Relaxed structures: Im-3m Na(100) on I-4 Cu2ZnGeTe4(001)

4 cells of Na(100) on 2 of Cu2ZnGeTe4(001), with [010] along [110]; the film is strained by +1.3% and +1.3% in the plane and −1.2% along its normal. The learned potential PET-MAD placed the film on the substrate, for up to three pairs of terminations. DFT then relaxed up to 6 Å on each side of the interface, with the rest of the substrate held and the rest of the film rigid, and the same atoms of each slab alone.

The interface (Cu16Ge8Na24Te32Zn8), relaxed in r2SCAN+rVV10:
88
Lattice="5.9938 5.9938 0 -5.9938 5.9938 0 0 0 46.08" pbc="T T F"
Ge 1.368 9.97 6.588
Te 1.425 7.291 6.698
Te 1.09 2.091 6.913
Te -1.075 3.926 6.924
Te -1.348 10.322 6.897
Cu 3.636 6.529 7.709
Cu 2.914 8.94 8.332
Zn 0.06 0.183 8.4
Cu 2.967 3.017 8.408
Zn -0.08 5.886 8.418
Te -1.522 7.536 9.867
Te 1.458 10.464 9.875
Te -1.576 1.617 9.997
Te 1.525 4.445 9.962
Cu 0 2.997 11.438
Ge -2.997 5.994 11.438
Ge 2.997 5.994 11.438
Cu 0 8.991 11.438
Te 1.432 1.493 12.946
Te -1.432 4.501 12.946
Te 1.432 7.486 12.946
Te -1.432 10.495 12.946
Cu 0 0 14.421
Zn -2.997 2.997 14.421
Zn 2.997 2.997 14.421
Cu 0 5.994 14.421
Te -4.501 4.562 15.896
Te 1.493 4.562 15.896
Te -1.493 7.426 15.896
Te 4.501 7.426 15.896
Ge 0 2.997 17.404
Cu -2.997 5.994 17.404
Cu 2.997 5.994 17.404
Ge 0 8.991 17.404
Te -1.565 4.489 18.911
Te 4.429 4.489 18.911
Te -4.429 7.498 18.911
Te 1.565 7.498 18.911
Zn 0 0 20.386
Cu -2.997 2.997 20.386
Cu 2.997 2.997 20.386
Zn 0 5.994 20.386
Te -1.504 1.565 21.861
Te 1.504 4.429 21.861
Te -1.504 7.559 21.861
Te 1.504 10.423 21.861
Cu 0 2.997 23.368
Ge -2.997 5.994 23.368
Ge 2.997 5.994 23.368
Cu 0 8.991 23.368
Te 1.42 1.487 24.902
Te -1.396 4.513 24.907
Te 1.393 7.522 24.861
Te -1.375 10.492 24.886
Zn -2.879 8.902 26.279
Zn 2.978 8.97 26.317
Cu -5.899 5.907 26.411
Cu 0.031 6.054 26.403
Cu -1.951 4.994 27.56
Te 1.604 4.544 27.812
Te 4.47 7.377 27.825
Te -1.439 7.531 28.054
Te 1.502 10.443 28.053
Na -4.473 7.47 28.628
Na -1.48 10.499 28.788
Na 1.511 7.477 28.877
Ge -0.637 3.627 29.056
Na -2.416 5.438 30.281
Na 1.434 4.438 31.125
Na -1.434 1.581 31.152
Na -1.454 8.098 31.403
Na 0.936 10.461 31.417
Na -4.476 7.503 33.377
Na 1.497 7.508 33.386
Na -1.574 4.619 33.525
Na 4.229 4.789 33.568
Na -1.588 1.621 35.73
Na -4.585 4.618 35.73
Na 1.409 4.618 35.73
Na -1.588 7.615 35.73
Na 1.397 1.606 37.787
Na -1.6 4.603 37.787
Na 4.394 4.603 37.787
Na 1.397 7.6 37.787
Na -1.599 1.611 39.851
Na -4.596 4.607 39.851
Na 1.397 4.607 39.851
Na -1.599 7.604 39.851

The strained slab of Im-3m Na(100) alone (Na24), relaxed in r2SCAN+rVV10:
24
Lattice="5.9938 5.9938 0 -5.9938 5.9938 0 0 0 24" pbc="T T F"
Na 1.421 1.639 6.59
Na -1.576 4.636 6.59
Na 4.418 4.636 6.59
Na 1.421 7.633 6.59
Na -1.577 1.639 8.71
Na -4.574 4.636 8.71
Na 1.42 4.636 8.71
Na -1.577 7.633 8.71
Na 1.419 1.639 10.853
Na -1.577 4.636 10.853
Na 4.416 4.636 10.853
Na 1.42 7.633 10.853
Na -1.577 1.64 13.034
Na -4.573 4.637 13.034
Na 1.42 4.637 13.034
Na -1.577 7.634 13.034
Na 1.408 1.625 15.091
Na -1.589 4.622 15.091
Na 4.405 4.622 15.091
Na 1.408 7.619 15.091
Na -1.588 1.629 17.155
Na -4.585 4.626 17.155
Na 1.409 4.626 17.155
Na -1.588 7.623 17.155
